Relaxed point defects in Hf3N (R-3c)

Each is one defect in a periodic cell, named by the atoms that it adds and removes. Nearby atoms may have rearranged, and its site needn't be the most stable one. Unless it was free, the lattice is the bulk crystal's, which may come from another functional.

One interstitial H atom (HHf6N2), relaxed in r2SCAN with the lattice free:
9
Lattice="2.7796 4.8144 0 2.7796 -4.8144 0 0 3.2096 -5.1857" pbc="T T T"
Hf 3.599 -0.012 -3.9
Hf 0.917 1.66 -3.9
Hf 3.705 3.147 -3.9
N 2.74 1.598 -2.597
Hf 1.772 0.074 -1.311
Hf 4.544 1.522 -1.311
Hf 1.905 3.199 -1.311
H 2.74 -1.611 -0.028
N 5.52 -0.006 -0.014

One interstitial He atom (HeHf12N4), relaxed in r2SCAN with the lattice free:
17
Lattice="2.7948 -4.8407 0 0 -9.6814 0 0.0001 25.817 -10.4085" pbc="T T T"
N 0.032 16.176 -10.294
Hf 0.999 11.278 -8.998
Hf 0.997 14.622 -8.998
Hf 0.896 17.789 -8.998
N 0.032 9.722 -7.715
Hf 1.86 3.329 -6.422
Hf 1.965 6.495 -6.422
Hf 1.86 9.661 -6.422
N 0.032 3.268 -5.129
Hf 0.996 -1.632 -3.847
Hf 0.999 1.712 -3.847
Hf 0.896 4.883 -3.847
N 0.032 -3.186 -2.55
Hf 1.818 -9.507 -1.218
He 0.032 -6.413 -1.221
Hf 2.05 -6.414 -1.218
Hf 1.818 -3.32 -1.218

One interstitial Be atom (BeHf48N16), relaxed in r2SCAN with the lattice free:
65
Lattice="5.576 9.6579 0 5.576 -9.6579 0 0 25.7544 -10.3643" pbc="T T T"
Hf 3.787 16.018 -9.078
Hf 6.442 17.697 -9.071
Hf 3.759 19.365 -9.071
Hf 6.545 20.855 -9.071
Hf 3.632 22.505 -9.078
Hf 9.246 22.533 -9.084
Hf 0.97 24.177 -9.084
Hf 6.551 24.175 -9.075
Hf 3.739 25.69 -9.075
Hf 6.457 27.368 -9.075
Hf 3.751 29.053 -9.078
Hf 6.531 30.523 -9.084
N 2.821 14.457 -7.781
N 0.009 19.339 -7.781
N 5.582 19.306 -7.78
N 2.764 24.121 -7.781
Be 5.582 25.744 -7.434
Hf 4.71 11.292 -6.48
Hf 7.382 12.9 -6.48
Hf 4.654 14.41 -6.48
Hf 7.491 16.095 -6.486
Hf 4.635 17.765 -6.471
Hf 1.847 19.259 -6.486
Hf 7.39 19.255 -6.471
Hf 4.722 20.896 -6.471
Hf 7.409 22.564 -6.486
Hf 4.558 8.275 -6.431
Hf 10.071 14.276 -6.431
Hf 2.117 16.05 -6.431
N 8.364 8.066 -5.17
N 0.033 12.858 -5.17
N 5.582 12.867 -5.168
N 8.349 17.677 -5.17
Hf 3.759 3.124 -3.873
Hf 6.43 4.814 -3.877
Hf 3.76 6.501 -3.877
Hf 6.556 7.97 -3.877
Hf 3.632 9.66 -3.873
Hf 9.238 9.654 -3.886
Hf 0.971 11.308 -3.886
Hf 6.536 11.308 -3.884
Hf 3.755 12.821 -3.884
Hf 6.455 14.472 -3.884
Hf 3.779 16.16 -3.873
Hf 6.537 17.64 -3.886
N 0.013 6.425 -2.588
N 5.582 6.429 -2.594
N 2.794 11.266 -2.588
N 8.363 11.253 -2.588
Hf 4.623 -4.773 -1.289
Hf 4.722 -1.623 -1.295
Hf 7.409 0.052 -1.295
Hf 4.615 1.542 -1.295
Hf 10.187 1.541 -1.289
Hf 1.937 3.202 -1.289
Hf 7.508 3.219 -1.31
Hf 4.617 4.879 -1.298
Hf 1.84 6.366 -1.31
Hf 7.406 6.367 -1.298
Hf 4.723 8.039 -1.298
Hf 7.399 9.701 -1.31
N 0.017 -0.006 -0.003
N 5.582 -0.01 -0.021
N 2.785 4.826 -0.003
N 8.368 4.807 -0.003

One interstitial Li atom (Hf48LiN16), relaxed in r2SCAN with the lattice free:
65
Lattice="5.5916 9.685 0 5.5917 -9.685 0 0 25.8267 -10.3224" pbc="T T T"
Li 5.583 12.93 -9.009
Hf 6.703 14.868 -9.031
Hf 3.749 16.107 -9.028
Hf 6.464 17.818 -9.033
Hf 3.784 19.408 -9.033
Hf 9.34 19.439 -9.028
Hf 1.109 20.677 -9.031
Hf 6.501 20.935 -9.033
Hf 3.659 22.615 -9.028
Hf 8.937 22.616 -9.031
Hf 6.5 24.296 -9.025
Hf 3.784 25.823 -9.025
Hf 6.464 27.412 -9.025
N 2.748 14.573 -7.726
N 8.423 14.564 -7.726
N 11.17 19.338 -7.726
N 5.583 19.387 -7.715
Hf 4.744 11.315 -6.486
Hf 7.401 13.011 -6.486
Hf 4.604 14.465 -6.486
Hf 4.633 8.139 -6.427
Hf 7.426 9.598 -6.426
Hf 10.207 14.503 -6.427
Hf 1.909 16.148 -6.427
Hf 7.547 16.192 -6.426
Hf 4.632 17.814 -6.443
Hf 7.421 19.35 -6.443
Hf 4.696 20.997 -6.443
Hf 7.367 22.685 -6.426
N 5.583 12.93 -5.191
N 5.561 3.241 -5.145
N 2.795 8.109 -5.145
N 8.393 8.07 -5.145
Hf 6.552 1.694 -3.868
Hf 3.743 3.204 -3.867
Hf 9.334 6.515 -3.867
Hf 0.96 8.024 -3.868
Hf 3.671 9.701 -3.868
Hf 9.238 9.702 -3.868
Hf 6.56 11.385 -3.895
Hf 3.756 12.856 -3.895
Hf 6.433 14.549 -3.895
Hf 6.433 4.854 -3.84
Hf 3.756 6.547 -3.84
Hf 6.56 8.019 -3.84
N 2.802 1.649 -2.591
N 11.152 6.477 -2.591
N 2.795 11.294 -2.591
N 5.583 6.473 -2.544
Hf 7.367 -3.281 -1.309
Hf 4.696 -1.594 -1.292
Hf 1.835 0.121 -1.31
Hf 7.421 0.053 -1.292
Hf 4.632 1.59 -1.292
Hf 7.547 3.211 -1.31
Hf 1.909 3.255 -1.308
Hf 10.207 4.901 -1.308
Hf 4.633 11.264 -1.308
Hf 4.604 4.939 -1.248
Hf 7.401 6.392 -1.248
Hf 4.744 8.089 -1.248
N 5.578 -9.619 -0.01
N 8.339 -4.855 -0.01
N 2.832 -4.845 -0.01
N 5.583 0.017 -0.021

One interstitial Ni atom (Hf48N16Ni), relaxed in r2SCAN with the lattice free:
65
Lattice="5.6058 9.7095 0 5.6058 -9.7095 0 0 25.8921 -10.2903" pbc="T T T"
N 5.612 25.882 -10.242
Hf 3.629 22.6 -9.055
Hf 9.445 25.806 -9.055
Hf 3.761 29.24 -9.055
Hf 6.515 17.796 -9.027
Hf 3.764 19.434 -9.027
Hf 6.558 20.997 -9.027
Hf 9.296 22.658 -9.048
Hf 0.978 24.304 -9.048
Hf 6.598 24.348 -8.95
Hf 3.79 25.795 -8.95
Hf 6.447 27.503 -8.95
Hf 6.562 30.684 -9.048
N 5.612 19.409 -7.767
N 2.856 14.527 -7.739
N 0.006 19.463 -7.739
N 2.762 24.237 -7.739
Hf 4.744 11.381 -6.456
Hf 7.393 12.962 -6.456
Hf 4.699 14.465 -6.456
Ni 5.612 25.882 -6.486
Hf 2.276 16.169 -6.441
Hf 7.499 16.173 -6.445
Hf 4.698 17.879 -6.434
Hf 10.085 18.14 -6.441
Hf 1.866 19.393 -6.445
Hf 7.394 19.382 -6.433
Hf 4.744 20.965 -6.434
Hf 7.471 22.661 -6.445
Hf 4.474 23.917 -6.441
N 2.855 17.819 -5.151
N 8.367 17.817 -5.151
N 5.613 22.591 -5.151
N 5.612 12.936 -5.121
Hf 6.448 4.84 -3.938
Hf 3.789 6.55 -3.938
Hf 6.599 7.998 -3.938
Hf 6.557 11.347 -3.862
Hf 3.763 12.912 -3.862
Hf 6.515 14.549 -3.862
Hf 6.563 1.661 -3.841
Hf 0.978 8.04 -3.841
Hf 3.629 9.744 -3.832
Hf 9.295 9.688 -3.841
Hf 9.367 12.815 -3.832
Hf 3.839 16.249 -3.832
N 8.396 1.632 -2.563
N 0.036 6.467 -2.563
N 5.612 6.463 -2.649
N 8.404 11.29 -2.563
Hf 4.627 4.921 -1.359
Hf 7.44 6.381 -1.359
Hf 4.769 8.087 -1.359
Hf 1.943 3.226 -1.299
Hf 7.52 3.227 -1.3
Hf 10.25 4.904 -1.299
Hf 1.856 6.429 -1.3
Hf 7.46 9.733 -1.3
Hf 4.643 11.259 -1.299
Hf 4.769 -1.634 -1.239
Hf 7.44 0.072 -1.239
Hf 4.627 1.532 -1.239
N 8.397 4.821 -0.035
N 2.797 4.872 -0.035
N 5.642 9.696 -0.035
